Relaxed surfaces of TmGaO3 (P-3c1)

Miller indices refer to the conventional cell with roughly a = 6.0 Å, c = 11.6 Å. A slab's termination, or an adsorbate's site, needn't be the most stable one. Unless it was free, the lattice is the bulk crystal's, which may come from another functional.

A (11-20) slab (24 Ga, 72 O and 24 Tm atoms), relaxed in r2SCAN with the first 42 atoms held:
120
Lattice="10.3138 0 0 0 11.5684 0 0 0 26.4769" pbc="T T F"
Tm 5.157 0 11.75
Tm 8.595 0.255 11.75
O 8.595 2.633 11.75
O 5.157 2.892 11.75
O 1.719 3.151 11.75
Tm 1.719 5.529 11.75
Tm 5.157 5.784 11.75
Tm 8.595 6.039 11.75
O 8.595 8.418 11.75
O 5.157 8.676 11.75
O 1.719 8.935 11.75
Tm 1.719 11.313 11.75
O 3.362 6.79 12.614
O 6.952 10.562 12.614
O 0.149 6.79 12.74
Ga 0 8.676 12.749
Ga 3.444 8.676 12.739
Ga 6.87 8.676 12.739
O 10.165 10.562 12.74
O 6.803 6.79 12.872
O 3.511 10.562 12.872
O 1.646 1.006 13.605
O 8.668 4.778 13.605
O 5.306 1.006 13.737
Ga 1.713 2.892 13.738
Ga 5.157 2.892 13.728
Ga 8.601 2.892 13.738
O 5.008 4.778 13.737
O 8.519 1.006 13.863
O 1.795 4.778 13.863
Tm 0 0 14.727
Tm 3.438 0.255 14.727
O 3.438 2.633 14.727
O 0 2.892 14.727
O 6.876 3.151 14.727
Tm 6.876 5.529 14.727
Tm 0 5.784 14.727
Tm 3.438 6.039 14.727
O 3.438 8.418 14.727
O 0 8.676 14.727
O 6.876 8.935 14.727
Tm 6.876 11.313 14.727
O 1.666 1.164 7.656
O 8.647 4.62 7.656
O 8.537 1.041 7.82
O 5.27 1.102 7.763
O 1.777 4.743 7.82
O 5.044 4.682 7.763
Ga 8.597 2.836 8.041
Ga 1.717 2.948 8.041
Ga 5.157 2.892 8.052
Tm 0.033 0.084 8.782
Tm 3.425 0.354 8.807
Tm 6.889 5.43 8.807
Tm 10.281 5.7 8.782
Tm 3.451 5.989 8.79
Tm 6.863 11.364 8.79
O 0 2.892 8.935
O 0 8.676 8.906
O 3.433 2.678 8.951
O 6.881 3.106 8.951
O 3.436 8.283 8.976
O 6.878 9.07 8.976
O 8.493 6.729 9.586
O 1.82 10.624 9.586
O 5.365 6.713 9.712
Ga 1.705 8.65 9.719
Ga 5.157 8.676 9.738
Ga 8.609 8.702 9.719
O 4.949 10.639 9.712
O 1.61 6.669 9.847
O 8.704 10.684 9.847
O 6.798 0.984 10.639
O 3.516 4.8 10.639
O 0.161 1 10.761
Ga 0 2.892 10.841
O 10.153 4.784 10.761
O 3.357 1.012 10.909
Ga 3.441 2.904 10.855
Ga 6.873 2.88 10.855
O 6.957 4.772 10.909
O 8.514 6.796 15.568
Ga 1.716 8.665 15.621
Ga 5.157 8.676 15.636
Ga 8.598 8.688 15.621
O 1.8 10.556 15.568
O 5.318 6.784 15.716
O 4.996 10.568 15.716
O 1.641 6.768 15.838
O 8.673 10.585 15.838
O 6.767 0.884 16.63
O 3.547 4.9 16.63
Ga 0 2.892 16.739
O 0.208 0.929 16.765
Ga 3.452 2.918 16.758
Ga 6.862 2.866 16.758
O 10.106 4.855 16.765
O 3.337 0.945 16.891
O 6.977 4.84 16.891
O 8.593 2.499 17.501
O 1.721 3.286 17.501
O 8.589 8.462 17.526
O 5.157 8.676 17.542
O 1.724 8.89 17.526
O 5.157 2.892 17.571
Tm 8.608 0.205 17.687
Tm 1.706 5.58 17.687
Tm 5.19 5.868 17.695
Tm 8.582 6.139 17.67
Tm 1.732 11.214 17.67
Tm 5.124 11.484 17.695
Ga 3.44 8.621 18.436
Ga 0 8.676 18.425
Ga 6.874 8.732 18.436
O 3.38 6.825 18.657
O 0.113 6.886 18.714
O 6.934 10.527 18.657
O 10.201 10.466 18.714
O 6.823 6.948 18.821
O 3.491 10.404 18.821

A (11-22) slab (24 Ga, 72 O and 24 Tm atoms), relaxed in r2SCAN with the first 48 atoms held:
120
Lattice="10.3138 0 0 0 13.011 0 0 0 25.9237" pbc="T T F"
O 1.646 11.694 11.101
Ga 1.713 7.262 11.194
Ga 5.157 7.257 11.203
Ga 8.601 7.262 11.194
O 5.306 11.633 11.218
O 8.519 11.576 11.33
Tm 1.719 3.553 11.521
Tm 6.876 10.059 11.521
Tm 5.157 3.78 11.638
Tm 0 10.286 11.638
Tm 8.595 4.007 11.755
Tm 3.438 10.513 11.755
O 1.795 8.996 11.946
Ga 1.713 0.299 12.082
Ga 5.157 0.303 12.073
Ga 8.601 0.299 12.082
O 5.008 8.938 12.058
O 8.668 8.878 12.176
O 8.668 2.037 12.827
O 8.595 6.122 12.843
O 3.438 12.627 12.843
O 5.008 1.976 12.944
O 3.362 4.279 12.867
O 0.149 4.221 12.979
O 5.157 6.352 12.962
O 0 12.857 12.962
O 6.876 0.076 13.08
O 1.795 1.919 13.056
O 6.803 4.161 13.097
O 1.719 6.582 13.08
O 6.803 10.331 13.748
Ga 3.444 5.899 13.841
Ga 6.87 5.899 13.841
Ga 0 5.894 13.85
O 0.149 10.271 13.865
O 3.362 10.213 13.977
Tm 6.876 2.191 14.169
Tm 1.719 8.696 14.169
Tm 0 2.418 14.285
Tm 5.157 8.923 14.285
Tm 3.438 2.645 14.402
Tm 8.595 9.15 14.402
O 6.952 7.633 14.594
O 10.165 7.575 14.706
Ga 3.444 11.947 14.73
Ga 6.87 11.947 14.73
Ga 0 11.952 14.721
O 3.511 7.515 14.823
O 5.075 4.641 7.836
O 1.636 4.987 7.809
O 5.189 8.348 8.112
O 8.584 8.277 8.078
O 8.351 3.449 8.23
O 1.738 9.134 8.229
O 0.168 0.062 8.49
O 3.295 0.093 8.485
O 6.956 0.391 8.49
Ga 6.892 8.76 8.665
Ga 10.248 8.756 8.734
Ga 3.536 8.791 8.797
Tm 6.769 4.914 8.86
Tm 10.274 4.909 8.905
Tm 3.402 5.237 8.87
Tm 1.743 11.528 8.885
Ga 7.522 2.036 9.097
Tm 5.216 12.18 9.133
O 6.907 10.572 9.191
Tm 8.583 12.045 9.153
O 10.108 10.501 9.369
O 3.655 10.525 9.456
Ga 0.119 1.5 9.58
Ga 3.414 1.575 9.553
O 3.451 3.346 10.066
O 10.269 3.221 10.22
O 8.55 5.655 10.2
O 3.399 7.471 10.175
O 8.759 0.986 10.301
O 4.965 1.024 10.373
O 6.867 3.231 10.389
O 5.319 5.584 10.402
O 0.008 7.815 10.373
O 1.755 1.361 10.515
O 1.507 5.498 10.503
O 6.886 7.965 10.471
O 3.649 0.699 15.421
O 3.402 4.837 15.408
O 10.152 0.614 15.522
O 8.603 2.967 15.535
O 8.585 11.243 15.453
O 0.192 5.174 15.551
O 6.712 5.212 15.622
O 5.149 11.394 15.551
O 6.921 0.543 15.723
O 5.202 2.977 15.704
O 1.758 11.737 15.749
O 1.705 2.851 15.858
Ga 5.038 4.697 16.344
Ga 1.743 4.622 16.37
O 1.502 8.683 16.467
O 5.363 8.707 16.555
O 8.564 8.637 16.733
Ga 7.949 4.162 16.827
Tm 10.254 7.028 16.79
Tm 6.887 7.164 16.771
Tm 5.197 1.289 17.019
Tm 3.414 7.681 17.039
Tm 1.755 0.961 17.053
Tm 8.702 1.283 17.063
Ga 1.621 10.418 17.127
Ga 5.223 10.453 17.19
Ga 8.579 10.448 17.259
O 8.515 5.807 17.433
O 1.862 6.105 17.439
O 4.989 6.136 17.434
O 7.12 2.748 17.694
O 3.419 10.074 17.695
O 6.887 10.932 17.846
O 10.282 10.861 17.811
O 3.521 1.211 18.115
O 0.082 1.557 18.088

A (0001) slab (6 Ga, 18 O and 6 Tm atoms), relaxed in r2SCAN with the first 12 atoms held:
30
Lattice="5.9547 0 0 -2.9774 5.1569 0 0 0 25.2409" pbc="T T F"
O 0 3.438 11.289
O 0 0 11.548
Ga 1.978 0 11.548
Ga -0.989 1.713 11.548
Ga 1.988 3.444 11.548
O 2.977 1.719 11.807
O -0.865 1.795 13.434
O 1.855 3.511 13.434
O -0.99 5.008 13.434
Tm 2.977 1.719 14.185
Tm 0 0 14.44
Tm 0 3.438 14.695
O 0.921 1.762 7.716
O -1.911 3.478 7.716
O 0.991 5.073 7.716
Tm 2.977 1.719 8.356
Tm 0 0 8.553
Tm 0 3.438 8.748
O 1.989 0.155 9.706
O 4.826 1.645 9.706
O 2.117 3.357 9.706
O 3.982 0.111 15.553
O 1.083 1.653 15.553
O 3.867 3.393 15.553
Ga 3.977 0.053 17.411
Ga 1.034 1.686 17.411
Ga 3.921 3.418 17.411
O 0 3.438 17.576
O 0 0 17.76
O 2.977 1.719 17.851

A (11-23) slab (30 Ga, 90 O and 30 Tm atoms), relaxed in r2SCAN with the first 59 atoms held:
150
Lattice="10.3138 0 0 5.1569 14.6154 0 0 0 27.9454" pbc="T T F"
Tm 3.438 1.141 11.772
Ga 3.444 4.443 11.81
Ga 6.87 4.443 11.81
Ga 10.314 4.437 11.818
O 13.752 11.241 12.047
O 10.314 11.446 12.205
O 6.876 11.65 12.363
O 6.803 8.819 12.521
O 8.668 13.625 12.469
Tm 12.033 7.135 12.638
O 10.463 8.739 12.625
O 5.008 13.544 12.574
O 3.362 8.662 12.725
O 12.109 13.467 12.674
Tm 5.157 7.337 12.794
O 8.519 1.207 12.915
O 6.952 6.012 12.864
O 5.306 1.13 13.015
O 10.165 5.935 12.964
Tm 8.595 7.539 12.95
O 1.646 1.049 13.119
O 3.511 5.855 13.068
O 3.438 3.024 13.226
O 10.314 3.228 13.384
O 6.876 3.433 13.542
Ga 6.87 10.231 13.779
Ga 10.314 10.237 13.771
Ga 13.758 10.231 13.779
Tm 6.876 13.533 13.817
Tm 10.314 13.735 13.973
Tm 13.752 13.937 14.129
Ga 1.713 2.624 14.166
Ga 5.157 2.618 14.174
Ga 8.601 2.624 14.166
O 8.595 9.421 14.404
O 5.157 9.626 14.562
O 12.033 9.831 14.72
O 13.824 11.805 14.826
O 11.96 7 14.877
O 10.165 11.724 14.931
Tm 6.876 5.315 14.995
O 5.306 6.919 14.982
O 6.952 11.647 15.03
O 8.519 6.842 15.082
O 1.795 4.193 15.221
Tm 10.314 5.517 15.151
O 5.008 4.116 15.32
Tm 3.438 5.72 15.307
O 8.519 14.003 15.272
O 8.668 4.035 15.425
O 5.306 13.926 15.371
O 11.96 13.845 15.476
O 8.595 1.204 15.582
O 5.157 1.409 15.74
O 1.719 1.613 15.898
Ga 5.157 8.417 16.128
Ga 8.601 8.411 16.136
Ga 12.027 8.411 16.136
Tm 12.033 11.713 16.173
O 10.51 12.716 7.795
O 13.684 12.732 7.77
O 6.989 12.944 7.907
O 10.168 2.541 8.014
Tm 12.091 11.145 8.031
O 3.222 1.42 8.194
O 6.905 10.109 8.165
Tm 8.625 11.363 8.249
O 10.294 9.946 8.263
O 3.58 10.022 8.306
Tm 5.254 11.494 8.334
O 5.641 4.57 8.469
O 2.578 4.772 8.714
Ga 7.597 14.417 8.759
Tm 1.664 2.826 8.929
O 10.14 5.564 9.047
O 7.096 6.876 9.099
Tm 4.857 2.797 9.165
Ga 10.45 13.768 9.233
Ga 13.749 13.834 9.164
Tm 8.794 3.087 9.337
Ga 5.495 6.02 9.504
Ga 11.879 5.983 9.532
Ga 8.678 6.313 9.746
O 8.801 13.095 9.827
O 8.603 0.912 9.937
Tm 6.9 8.975 9.987
O 4.938 13.146 10.002
O 5.134 0.763 10.114
O 12.107 13.416 10.124
O 12.034 10.691 10.182
O 1.8 0.666 10.285
O 12.041 7.697 10.317
Tm 3.489 9.292 10.292
Tm 10.355 9.308 10.31
O 5.336 10.499 10.348
O 8.514 10.529 10.332
O 4.945 7.631 10.399
O 3.395 2.987 10.647
O 6.736 2.882 10.657
O 10.451 2.93 10.699
O 8.822 7.816 10.77
O 8.547 4.813 10.998
O 5.171 5.096 11.232
Tm 6.898 0.843 11.412
Tm 10.34 0.801 11.405
O 12.022 5.178 11.377
Ga 8.593 12.044 11.417
Ga 5.126 11.993 11.462
Ga 12.076 12.022 11.488
Tm 5.134 11.799 16.177
Ga 6.894 0.879 16.43
Ga 3.43 0.806 16.515
Tm 8.558 12.09 16.497
Ga 10.383 0.755 16.582
O 3.438 7.639 16.677
O 10.319 7.981 16.938
O 6.876 8.063 16.981
Tm 1.733 3.422 17.286
Tm 5.118 3.484 17.346
O 4.96 9.887 17.344
O 10.384 5.046 17.449
O 6.819 5.055 17.41
O 12.289 9.838 17.379
O 8.635 9.987 17.384
Tm 8.613 3.623 17.483
O 6.927 2.362 17.553
O 3.413 5.005 17.576
O 13.661 12.181 17.573
O 10.231 2.301 17.66
O 3.463 2.241 17.75
O 10.509 11.889 17.854
O 6.748 11.986 17.87
O 8.885 14.052 17.85
O 5.082 14.226 18.163
Ga 10.321 6.643 18.335
Ga 3.421 6.711 18.346
Ga 6.843 6.651 18.284
Ga 10.505 13.609 18.346
O 12.046 14.508 18.326
Tm 6.735 9.822 18.455
Tm 10.64 9.788 18.611
Ga 13.675 13.727 18.629
O 8.581 6.981 18.965
O 5.162 7.107 18.967
O 11.998 7.124 18.97
Tm 13.739 10.609 19.122
Ga 5.628 12.558 19.253
O 5.591 10.792 19.928
O 11.935 10.382 20.03
O 14.264 12.78 20.067

A (10-10) slab (12 Ga, 36 O and 12 Tm atoms), relaxed in r2SCAN with the first 20 atoms held:
60
Lattice="5.9547 0 0 0 11.5684 0 0 0 24.0473" pbc="T T F"
O 1.855 4.778 11.092
O 4.1 10.562 11.092
Tm 0 0.255 11.164
O 2.113 1.006 11.24
O 0 2.633 11.164
Ga 1.988 2.892 11.158
Tm 0 6.039 11.164
O 3.842 6.79 11.24
O 0 8.418 11.164
Ga 3.966 8.676 11.158
O 5.09 4.778 12.807
O 0.865 10.562 12.807
Ga 4.966 2.892 12.889
O 2.977 3.151 12.883
Tm 2.977 5.529 12.883
Ga 0.989 8.676 12.889
O 2.977 8.935 12.883
Tm 2.977 11.313 12.883
O 4.832 1.006 12.956
O 1.122 6.79 12.956
O 1.736 1.086 7.659
O 2.055 4.688 7.704
O 4.218 6.87 7.659
O 3.9 10.472 7.704
Tm 5.909 5.461 7.845
Tm 0.046 11.246 7.845
O 5.831 3.23 7.869
O 0.123 9.014 7.869
Ga 1.732 2.897 7.96
Ga 4.223 8.681 7.96
Tm 2.99 0.197 9.322
O 5.045 0.965 9.256
Tm 2.965 5.981 9.322
O 0.909 6.749 9.256
O 2.98 2.683 9.482
Ga 4.917 2.908 9.47
O 2.974 8.467 9.482
Ga 1.038 8.692 9.47
O 4.851 4.833 9.606
O 1.103 10.617 9.606
O 1.874 0.951 14.441
O 4.081 6.735 14.441
Ga 1.94 2.876 14.577
O 0.003 3.101 14.565
Ga 4.015 8.661 14.577
O 5.952 8.886 14.565
Tm 0.013 5.587 14.726
Tm 5.942 11.371 14.726
O 2.068 4.819 14.792
O 3.887 10.603 14.792
Ga 4.709 2.888 16.087
Ga 1.246 8.672 16.087
Tm 2.932 0.323 16.202
O 2.854 2.554 16.178
Tm 3.023 6.107 16.202
O 3.101 8.338 16.178
O 5.032 1.096 16.343
O 0.922 6.88 16.343
O 4.714 4.698 16.389
O 1.241 10.482 16.389

A (01-12) slab (18 Ga, 54 O and 18 Tm atoms), relaxed in r2SCAN with the first 36 atoms held:
90
Lattice="5.9547 0 0 0 15.4985 0 0 0 26.7376" pbc="T T F"
O 1.987 0.652 11.389
O 0.99 8.401 11.389
Ga 4.966 3.299 11.524
O 2.113 5.804 11.499
Ga 3.966 11.048 11.524
O 0.865 13.553 11.499
O 2.977 3.11 11.7
O 0 10.859 11.7
Tm 0 0 12.17
Tm 2.977 7.749 12.17
O 0 4.64 12.639
O 2.977 12.389 12.639
O 5.09 1.946 12.84
Ga 1.988 4.45 12.816
O 3.842 9.695 12.84
Ga 0.989 12.2 12.816
O 4.964 7.097 12.95
O 3.968 14.847 12.95
Tm 2.977 1.335 13.283
Tm 0 9.084 13.283
O 1.122 0.345 14.068
O 1.855 3.087 14.121
O 2.977 5.591 14.094
Ga 4.956 5.591 14.094
O 1.855 8.094 14.068
O 1.122 10.836 14.121
O 0 13.34 14.094
Ga 3.977 13.34 14.094
Tm 0 2.097 14.906
Tm 2.977 9.847 14.906
O 4.964 4.084 15.238
O 3.968 11.833 15.238
O 3.842 1.486 15.348
O 5.09 9.235 15.348
Ga 1.988 6.731 15.373
Ga 0.989 14.48 15.373
O 5.272 2.202 7.642
O 3.66 9.951 7.642
O 2.964 7.22 7.927
O 0.014 14.969 7.927
Ga 1.242 7.593 8.182
Ga 1.736 15.342 8.182
Tm 0.114 3.808 8.63
Tm 2.863 11.558 8.63
Ga 4.824 0.854 8.724
O 2.864 1.09 8.72
Ga 4.108 8.603 8.724
O 0.113 8.839 8.72
O 0.727 6.002 8.848
O 2.25 13.751 8.848
O 2.157 3.641 9.073
O 0.82 11.39 9.073
Tm 2.941 5.554 9.541
Tm 0.036 13.303 9.541
O 4.789 4.664 10.175
O 4.12 7.461 10.232
O 4.143 12.413 10.175
O 4.812 15.211 10.232
Ga 2.063 2.188 10.274
O 0.127 2.341 10.278
Ga 0.915 9.937 10.274
O 2.851 10.091 10.278
Tm 5.911 6.41 11.12
Tm 3.021 14.159 11.12
O 0.026 6.535 15.426
O 2.951 14.284 15.426
Tm 2.958 3.272 16.421
Tm 0.02 11.021 16.421
O 5.902 0.146 16.483
O 3.03 7.895 16.483
Ga 3.82 0.173 16.673
Ga 5.112 7.922 16.673
O 2.015 5.377 16.758
O 0.963 13.126 16.758
O 0.747 2.766 16.947
O 2.23 10.515 16.947
Tm 5.838 4.783 17.058
Tm 3.094 12.532 17.058
O 2.807 1.399 17.619
O 0.17 9.148 17.619
Ga 1.028 1.186 17.942
O 5.107 6.604 17.944
Ga 1.949 8.936 17.942
O 3.825 14.354 17.944
O 4.043 4.13 18.012
O 4.889 11.88 18.012
Tm 3.187 6.108 18.432
Tm 5.745 13.857 18.432
O 0.51 0.147 19.252
O 2.467 7.897 19.252

A (10-12) slab (18 Ga, 54 O and 18 Tm atoms), relaxed in r2SCAN with the first 38 atoms held:
90
Lattice="5.9547 0 0 0 15.4985 0 0 0 26.8487" pbc="T T F"
O 2.977 5.139 11.245
O 0 12.888 11.245
Ga 0.989 5.336 11.413
Ga 1.988 13.085 11.413
O 4.964 0.036 11.5
O 4.1 2.732 11.499
O 3.968 7.785 11.5
O 4.832 10.481 11.499
Tm 2.977 0.886 12.059
Tm 0 8.635 12.059
O 0.99 1.736 12.617
O 1.122 6.788 12.618
O 1.987 9.485 12.617
O 1.855 14.538 12.618
Ga 3.966 4.184 12.704
Ga 4.966 11.934 12.704
O 0 4.381 12.872
O 2.977 12.131 12.872
Tm 2.977 7.681 13.512
Tm 0 15.431 13.512
O 3.842 5.647 13.898
O 5.09 13.396 13.898
Ga 0.999 3.044 13.983
O 2.977 3.044 13.983
O 0 10.794 13.983
Ga 1.978 10.794 13.983
O 3.842 0.442 14.068
O 5.09 8.191 14.068
Tm 0 6.156 14.455
Tm 2.977 13.906 14.455
O 0 1.707 15.094
O 2.977 9.457 15.094
Ga 3.966 1.904 15.262
O 0.99 4.353 15.35
O 1.855 7.05 15.348
Ga 4.966 9.654 15.262
O 1.987 12.102 15.35
O 1.122 14.799 15.348
O 0.526 6.507 7.535
O 2.451 14.256 7.535
Tm 5.77 4.73 8.406
Tm 3.162 12.479 8.406
O 4.923 2.72 8.76
O 3.807 5.19 8.777
O 4.009 10.47 8.76
O 5.125 12.939 8.777
Ga 0.996 7.516 8.891
Ga 1.981 15.265 8.891
O 2.778 7.713 9.242
O 0.199 15.462 9.242
Tm 3.116 3.368 9.677
Tm 5.816 11.117 9.677
O 2.28 1.319 9.931
O 0.697 9.068 9.931
O 0.967 3.896 10.127
Ga 3.86 6.5 10.103
O 2.011 11.645 10.127
Ga 5.072 14.249 10.103
O 5.878 6.332 10.2
O 3.054 14.081 10.2
Tm 0.015 1.828 10.366
Tm 2.963 9.577 10.366
Tm 3.032 5.127 15.787
Tm 5.9 12.876 15.787
Ga 0.969 0.812 16.497
O 4.894 6.063 16.5
Ga 2.008 8.562 16.497
O 4.038 13.812 16.5
O 2.93 0.957 16.617
O 4.147 3.317 16.576
O 0.047 8.706 16.617
O 4.785 11.066 16.576
Tm 0.064 4.198 17.272
Tm 2.913 11.947 17.272
O 0.875 2.277 17.704
O 2.103 10.026 17.704
O 2.925 7.444 17.885
Ga 4.941 7.352 17.925
Ga 3.991 15.101 17.925
O 0.052 15.194 17.885
O 2.3 4.645 18.041
O 0.677 12.394 18.041
Tm 2.903 2.481 18.206
Tm 0.074 10.23 18.206
Ga 1.812 6.278 18.616
Ga 1.166 14.027 18.616
O 0.078 5.962 18.799
O 2.899 13.711 18.799
O 3.744 0.888 19.174
O 5.188 8.637 19.174

A (10-13) slab (24 Ga, 72 O and 24 Tm atoms), relaxed in r2SCAN with the first 46 atoms held:
120
Lattice="5.9547 0 0 2.9774 19.3177 0 0 0 27.273" pbc="T T F"
Ga 3.966 17.625 11.312
O 1.855 4.719 11.386
O 5.955 17.785 11.516
Tm 2.977 2.798 11.566
O 2.977 7.128 11.616
O 4.1 0.877 11.746
Ga 4.966 7.288 11.82
Tm 2.977 11.615 11.876
O 3.842 13.686 11.902
O 4.964 3.519 12.282
O 2.977 16.253 12.338
Ga 6.954 16.253 12.338
O 1.987 9.67 12.393
Tm 5.955 1.574 12.8
O 3.842 18.821 12.773
Ga 1.988 5.902 12.856
O 7.077 12.312 12.93
O 5.955 6.061 13.06
Tm 5.955 10.392 13.11
O 5.955 14.722 13.16
O 4.832 8.471 13.29
O 2.113 1.962 13.447
Ga 3.966 14.881 13.364
Tm 5.955 19.209 13.42
O 3.968 11.113 13.826
O 2.977 4.53 13.882
Ga 4.956 4.53 13.882
O 6.945 17.264 13.938
O 2.113 7.097 14.317
Tm 2.977 9.168 14.344
Ga 6.944 13.495 14.4
O 4.832 0.589 14.474
O 2.977 13.655 14.604
O 5.955 2.998 14.704
Tm 2.977 17.985 14.654
O 4.1 16.064 14.834
Ga 1.988 3.158 14.908
Tm 5.955 7.485 14.964
O 6.819 9.556 14.991
Ga 3.977 12.123 15.426
O 5.955 12.123 15.426
O 4.964 18.707 15.371
O 4.964 5.54 15.482
Ga 4.966 1.772 15.944
O 6.819 14.691 15.862
Tm 5.955 16.762 15.888
O 4.156 5.822 7.747
O 3.267 11.964 7.689
O 3.954 19.156 7.744
O 8.061 15.411 8.18
Ga 4.906 12.232 8.256
Tm 2.89 17.532 8.32
Tm 5.88 6.848 8.352
O 6.234 11.06 8.444
O 5.872 2.391 8.461
O 4.809 8.676 8.475
Ga 4.132 2.334 8.624
O 1.123 5.061 8.669
O 6.809 17.798 8.834
Ga 2.047 11.328 8.872
Tm 6.121 15.835 8.897
Ga 1.032 1.019 9.119
O 3.032 1.059 9.25
O 1.773 7.673 9.239
O 5.048 13.808 9.157
Tm 2.937 5.829 9.485
O 3.804 3.7 9.722
Ga 4.944 9.792 9.827
O 4.162 16.44 9.791
Tm 2.996 14.561 9.918
O 2.923 10.158 10.051
Tm 6.039 4.1 10.2
O 7.841 12.661 10.203
O 2.894 18.732 10.203
O 5.132 6.167 10.345
Ga 6.928 18.991 10.276
O 6.956 15.239 10.749
O 1.032 1.991 10.812
Ga 1.922 8.596 10.786
O 5.937 8.812 11.115
O 5.072 11.289 11.103
Tm 5.968 13.293 11.265
O 2.997 1.967 16.11
Tm 2.981 6.159 16.058
O 4.025 8.15 16.15
O 2.938 10.651 16.244
O 1.865 4.306 16.426
Ga 6.935 10.794 16.408
Tm 2.933 15.103 16.538
O 8.082 17.227 16.653
Ga 2.009 0.474 16.907
O 6.906 6.872 16.946
O 5.996 0.551 17.002
O 4.02 13.154 17.002
O 4.969 3.003 17.449
Tm 5.949 4.915 17.464
Ga 3.795 9.427 17.502
O 5.91 9.644 17.593
O 4.871 15.707 17.673
Tm 6.062 13.826 17.821
O 5.873 18.201 17.759
Tm 2.85 3.338 18.08
O 7.109 11.841 18.064
O 3.894 5.578 18.192
Ga 7.861 18.514 18.186
Ga 6.764 8.071 18.29
O 7.975 14.473 18.428
O 2.007 1.451 18.483
Ga 4.588 17.222 18.609
O 2.629 8.293 18.652
Tm 3.105 12.708 18.819
O 3.808 10.635 18.92
Tm 6.034 1.924 19.01
O 1.02 3.966 19.068
O 4.521 0.585 19.308
Ga 3.869 7.023 19.354
O 3.132 17.708 19.375
Tm 5.753 10.894 19.45
O 5.478 7.93 19.59
O 5.117 12.863 19.625

A (01-13) slab (24 Ga, 72 O and 24 Tm atoms), relaxed in r2SCAN with the first 44 atoms held:
120
Lattice="5.9547 0 0 -2.9774 19.3177 0 0 0 27.4054" pbc="T T F"
Ga -1.978 13.456 11.51
O 0 13.456 11.51
Tm 0 17.788 11.457
O -0.99 7.111 11.633
Tm 0 9.123 11.563
O 0 4.64 11.818
Ga 1.988 4.49 12.028
O 1.122 11.008 12.035
O -2.113 17.277 12.013
Tm 0 0 12.282
O 1.855 8.31 12.53
Ga 0.989 14.828 12.536
O 5.09 2.04 12.552
O 2.977 14.678 12.747
O 3.968 12.207 12.932
Tm 2.977 10.194 13.002
Tm 2.977 1.53 13.107
O 2.977 5.862 13.054
Ga 4.956 5.862 13.054
O 0.99 18.834 13.177
O 0 16.364 13.362
O 1.855 3.414 13.579
O -0.865 9.684 13.557
Ga -1.988 16.214 13.573
Tm 0 11.724 13.826
O 1.122 0.716 14.074
Ga 1.988 7.234 14.08
O 0.865 13.764 14.096
O 0 7.084 14.291
Tm 0 2.6 14.546
O 4.964 4.613 14.476
Ga 0.999 17.586 14.598
O 2.977 17.586 14.598
O 1.987 11.241 14.721
Tm 2.977 13.253 14.651
O 2.977 8.77 14.906
O 3.842 2.09 15.101
Ga -0.989 8.62 15.117
O -1.855 15.138 15.123
Tm 2.977 4.13 15.371
O 2.113 6.17 15.64
O -1.122 12.44 15.618
Ga -1.988 18.958 15.624
O 0 18.808 15.835
O 0.479 0.346 7.835
O 0.824 5.195 7.887
Tm 0.196 3.225 8.023
O 2.823 9.938 8.146
O -1.607 12.199 8.055
Ga -0.905 18.707 8.071
O 2.02 15.668 8.355
Tm 2.924 13.598 8.461
O 2.134 3.004 8.568
Tm 2.862 5.075 8.62
O 3.318 0.681 8.725
Ga 1.284 9.563 8.807
O 4.002 6.809 8.988
O 0.948 13.183 8.977
Ga 5.114 0.421 9.099
Ga 4.017 10.874 9.276
Tm 0.157 15.093 9.256
O -0.924 17.292 9.288
O 4.766 4.14 9.367
O 0.062 10.59 9.675
Tm -0.102 6.096 9.756
O 1.007 8.047 9.752
Ga 2.195 1.785 9.943
O 0.026 1.941 9.93
O -1.904 14.694 10.015
Tm 3.002 16.581 10.015
O 2.951 12.306 10.36
O 1.968 18.526 10.438
O 2.041 5.553 10.474
Ga 1.012 12.133 10.523
Tm 3.028 7.567 10.771
O 3.842 9.646 10.847
O 1.096 15.915 10.97
Ga 4.971 3.178 11.062
O 3.019 2.998 11.227
O 1.999 0.489 11.277
O 0.963 16.328 15.982
Tm 0.032 14.371 16.114
Tm -0.018 5.704 16.179
O 0.024 9.91 16.159
Ga 1.995 9.958 16.155
O 0.025 1.178 16.31
O 0.94 3.666 16.423
O 4.767 7.539 16.631
Ga 3.999 0.952 16.684
O 2.13 13.785 16.764
Tm 2.911 15.988 16.952
O 4.117 4.911 17.127
Ga -1.015 11.363 17.148
O 3.004 11.122 17.247
O -2.086 17.95 17.175
O 3.03 2.428 17.518
Ga 1.105 2.15 17.614
O 1.969 8.695 17.626
Tm 2.969 6.719 17.829
O -1.044 15.369 17.835
O -0.055 12.887 17.958
Tm 0.049 17.464 18.024
O 1.217 19.273 18.179
O 0.713 6.314 18.262
Tm -0.152 8.438 18.273
Ga 1.917 12.554 18.31
Ga 3.848 3.726 18.557
O -0.966 10.327 18.665
O 1.937 16.657 18.678
Ga -1.307 13.923 18.841
O 0.903 1.164 19.041
Tm 3.054 18.515 19.146
Ga 0.815 4.759 19.187
Tm 3.045 9.843 19.19
O 3.991 7.834 19.297
O -0.489 3.61 19.37
O 2.582 4.764 19.393
O 1.504 11.168 19.465
O 3.196 13.259 19.488
O -1.082 17.68 19.775
